Relaxed structures from a DFT study of the reaction GeH4(g) → GeH3* + H* (dissociative adsorption) at two neighbouring rebonded atoms at a step's foot (bare Si and bare Si) on otherwise H-covered Si(001)-2×1 with rebonded SB steps

They can include metastable forms and reference structures, such as a clean host or a free molecule. Learned potentials proposed many of the starting structures, and made any amorphous part.

A slab (GeH94Si204), relaxed in r2SCAN+rVV10 with the first 128 atoms held:
299
Lattice="15.3748 0 0 0 30.7495 0 0 0 25" pbc="T T F"
H 1.922 0.789 6
H 5.766 0.789 6
H 9.609 0.789 6
H 13.453 0.789 6
H 1.922 3.055 6
H 5.766 3.055 6
H 9.609 3.055 6
H 13.453 3.055 6
H 1.922 4.633 6
H 5.766 4.633 6
H 9.609 4.633 6
H 13.453 4.633 6
H 1.922 6.899 6
H 5.766 6.899 6
H 9.609 6.899 6
H 13.453 6.899 6
H 1.922 8.476 6
H 5.766 8.476 6
H 9.609 8.476 6
H 13.453 8.476 6
H 1.922 10.742 6
H 5.766 10.742 6
H 9.609 10.742 6
H 13.453 10.742 6
H 1.922 12.32 6
H 5.766 12.32 6
H 9.609 12.32 6
H 13.453 12.32 6
H 1.922 14.586 6
H 5.766 14.586 6
H 9.609 14.586 6
H 13.453 14.586 6
H 1.922 16.164 6
H 5.766 16.164 6
H 9.609 16.164 6
H 13.453 16.164 6
H 1.922 18.43 6
H 5.766 18.43 6
H 9.609 18.43 6
H 13.453 18.43 6
H 1.922 20.007 6
H 5.766 20.007 6
H 9.609 20.007 6
H 13.453 20.007 6
H 1.922 22.273 6
H 5.766 22.273 6
H 9.609 22.273 6
H 13.453 22.273 6
H 1.922 23.851 6
H 5.766 23.851 6
H 9.609 23.851 6
H 13.453 23.851 6
H 1.922 26.117 6
H 5.766 26.117 6
H 9.609 26.117 6
H 13.453 26.117 6
H 1.922 27.695 6
H 5.766 27.695 6
H 9.609 27.695 6
H 13.453 27.695 6
H 1.922 29.961 6
H 5.766 29.961 6
H 9.609 29.961 6
H 13.453 29.961 6
Si 1.922 1.922 6.968
Si 5.766 1.922 6.968
Si 9.609 1.922 6.968
Si 13.453 1.922 6.968
Si 1.922 5.766 6.968
Si 5.766 5.766 6.968
Si 9.609 5.766 6.968
Si 13.453 5.766 6.968
Si 1.922 9.609 6.968
Si 5.766 9.609 6.968
Si 9.609 9.609 6.968
Si 13.453 9.609 6.968
Si 1.922 13.453 6.968
Si 5.766 13.453 6.968
Si 9.609 13.453 6.968
Si 13.453 13.453 6.968
Si 1.922 17.297 6.968
Si 5.766 17.297 6.968
Si 9.609 17.297 6.968
Si 13.453 17.297 6.968
Si 1.922 21.14 6.968
Si 5.766 21.14 6.968
Si 9.609 21.14 6.968
Si 13.453 21.14 6.968
Si 1.922 24.984 6.968
Si 5.766 24.984 6.968
Si 9.609 24.984 6.968
Si 13.453 24.984 6.968
Si 1.922 28.828 6.968
Si 5.766 28.828 6.968
Si 9.609 28.828 6.968
Si 13.453 28.828 6.968
Si 0 1.922 8.327
Si 3.844 1.922 8.327
Si 7.687 1.922 8.327
Si 11.531 1.922 8.327
Si 0 5.766 8.327
Si 3.844 5.766 8.327
Si 7.687 5.766 8.327
Si 11.531 5.766 8.327
Si 0 9.609 8.327
Si 3.844 9.609 8.327
Si 7.687 9.609 8.327
Si 11.531 9.609 8.327
Si 0 13.453 8.327
Si 3.844 13.453 8.327
Si 7.687 13.453 8.327
Si 11.531 13.453 8.327
Si 0 17.297 8.327
Si 3.844 17.297 8.327
Si 7.687 17.297 8.327
Si 11.531 17.297 8.327
Si 0 21.14 8.327
Si 3.844 21.14 8.327
Si 7.687 21.14 8.327
Si 11.531 21.14 8.327
Si 0 24.984 8.327
Si 3.844 24.984 8.327
Si 7.687 24.984 8.327
Si 11.531 24.984 8.327
Si 0 28.828 8.327
Si 3.844 28.828 8.327
Si 7.687 28.828 8.327
Si 11.531 28.828 8.327
Si 0 3.844 9.63
Si 3.844 3.844 9.63
Si 7.688 3.844 9.63
Si 11.531 3.844 9.63
Si 3.863 11.526 9.616
Si 7.667 11.527 9.615
Si 11.551 11.526 9.616
Si 15.356 11.527 9.615
Si 3.863 26.911 9.616
Si 7.668 26.911 9.616
Si 11.551 26.911 9.616
Si 15.355 26.911 9.616
Si 3.868 15.38 9.669
Si 7.662 15.38 9.668
Si 11.556 15.38 9.669
Si 15.35 15.38 9.668
Si 3.877 19.218 9.711
Si 7.655 19.218 9.711
Si 11.564 19.218 9.711
Si 15.342 19.218 9.711
Si 3.869 23.056 9.669
Si 7.663 23.056 9.669
Si 11.556 23.056 9.669
Si 15.35 23.056 9.669
Si 3.846 7.718 9.794
Si 7.686 7.718 9.795
Si 11.533 7.718 9.794
Si 15.373 7.718 9.795
Si 3.846 30.719 9.795
Si 7.685 30.719 9.794
Si 11.533 30.719 9.795
Si 15.373 30.719 9.794
Si 1.922 3.844 10.944
Si 5.766 3.844 10.944
Si 9.609 3.844 10.945
Si 13.453 3.844 10.945
Si 1.922 11.497 10.869
Si 9.608 11.497 10.868
Si 1.922 26.94 10.869
Si 9.609 26.94 10.869
Si 5.765 11.58 10.957
Si 13.454 11.58 10.956
Si 1.922 15.38 10.953
Si 9.608 15.381 10.952
Si 1.922 19.218 11.006
Si 9.609 19.218 11.006
Si 1.922 23.056 10.953
Si 9.609 23.056 10.953
Si 5.766 26.857 10.958
Si 13.453 26.857 10.958
Si 5.766 15.427 11.073
Si 13.454 15.428 11.072
Si 5.766 23.009 11.073
Si 13.453 23.009 11.073
Si 1.922 7.757 11.234
Si 5.765 7.777 11.245
Si 9.61 7.757 11.235
Si 13.452 7.777 11.245
Si 5.766 19.218 11.174
Si 13.453 19.218 11.174
Si 1.922 30.679 11.234
Si 5.766 30.659 11.245
Si 9.609 30.679 11.234
Si 13.453 30.659 11.245
Si 1.921 13.393 12.162
Si 9.606 13.394 12.159
Si 1.922 25.043 12.161
Si 9.609 25.043 12.161
Si 5.766 13.47 12.339
Si 13.456 13.47 12.336
Si 1.922 17.269 12.304
Si 9.609 17.269 12.304
Si 1.922 21.168 12.304
Si 9.609 21.168 12.304
Si 5.766 24.966 12.338
Si 13.453 24.966 12.338
Si 1.922 2.01 12.429
Si 5.766 2.003 12.426
Si 9.609 2.01 12.428
Si 13.453 2.003 12.426
Si 1.922 5.678 12.428
Si 5.766 5.684 12.426
Si 9.61 5.678 12.43
Si 13.452 5.684 12.428
Si 1.921 9.848 12.525
Si 9.611 9.85 12.524
Si 1.922 28.588 12.525
Si 9.609 28.588 12.525
Si 5.765 9.879 12.558
Si 13.452 9.88 12.556
Si 5.766 17.272 12.556
Si 13.453 17.272 12.556
Si 5.766 21.164 12.556
Si 13.453 21.164 12.556
Si 5.766 28.557 12.559
Si 13.453 28.557 12.559
Si 3.845 2.638 13.642
Si 7.686 2.638 13.642
Si 11.533 2.637 13.641
Si 15.373 2.638 13.642
Si -0.001 5.05 13.642
Si 3.845 5.049 13.642
Si 7.686 5.05 13.642
Si 11.533 5.048 13.643
Si 0.062 13.132 13.569
Si 3.781 13.133 13.567
Si 7.749 13.132 13.569
Si 11.469 13.136 13.559
Si 0.062 25.303 13.567
Si 3.781 25.303 13.567
Si 7.75 25.303 13.567
Si 11.469 25.303 13.567
Si 0.023 10.632 13.737
Si 3.82 10.634 13.736
Si 7.71 10.632 13.736
Si 11.508 10.635 13.743
Si 0.024 27.802 13.736
Si 3.82 27.802 13.736
Si 7.711 27.802 13.736
Si 11.507 27.802 13.736
Si 0.115 17.18 13.804
Si 3.728 17.18 13.804
Si 7.803 17.18 13.804
Si 11.416 17.18 13.804
Si 0.116 21.256 13.804
Si 3.728 21.256 13.804
Si 7.803 21.256 13.804
Si 11.416 21.256 13.804
Si 0.711 15.067 14.901
Si 3.132 15.067 14.901
Si 8.4 15.066 14.901
Si 10.821 15.065 14.899
Si 0.712 23.369 14.9
Si 3.132 23.369 14.9
Si 8.399 23.369 14.9
Si 10.82 23.369 14.9
H -0.001 2.112 15.039
H 3.844 2.112 15.039
H 7.687 2.112 15.039
H 11.532 2.11 15.039
H 0 5.576 15.04
H 3.844 5.575 15.039
H 7.686 5.576 15.04
H 11.532 5.569 15.042
Si 0.715 19.218 14.98
Si 3.129 19.218 14.98
Si 8.402 19.218 14.98
Si 10.817 19.218 14.98
H 0.043 10.139 15.145
H 3.804 10.142 15.145
H 7.72 10.138 15.145
H 0.04 28.293 15.146
H 3.804 28.293 15.146
H 7.727 28.293 15.146
H 11.492 28.293 15.146
H 11.473 8.348 16.048
Ge 11.492 9.875 15.99
H 0.228 15.068 16.314
H 3.617 15.067 16.314
H 7.917 15.067 16.315
H 11.306 15.064 16.312
H 0.227 23.369 16.314
H 3.616 23.369 16.314
H 7.915 23.369 16.314
H 11.304 23.369 16.314
H 0.221 19.218 16.39
H 3.622 19.218 16.39
H 7.909 19.218 16.391
H 11.31 19.218 16.39
H 10.26 10.402 16.722
H 12.735 10.371 16.725
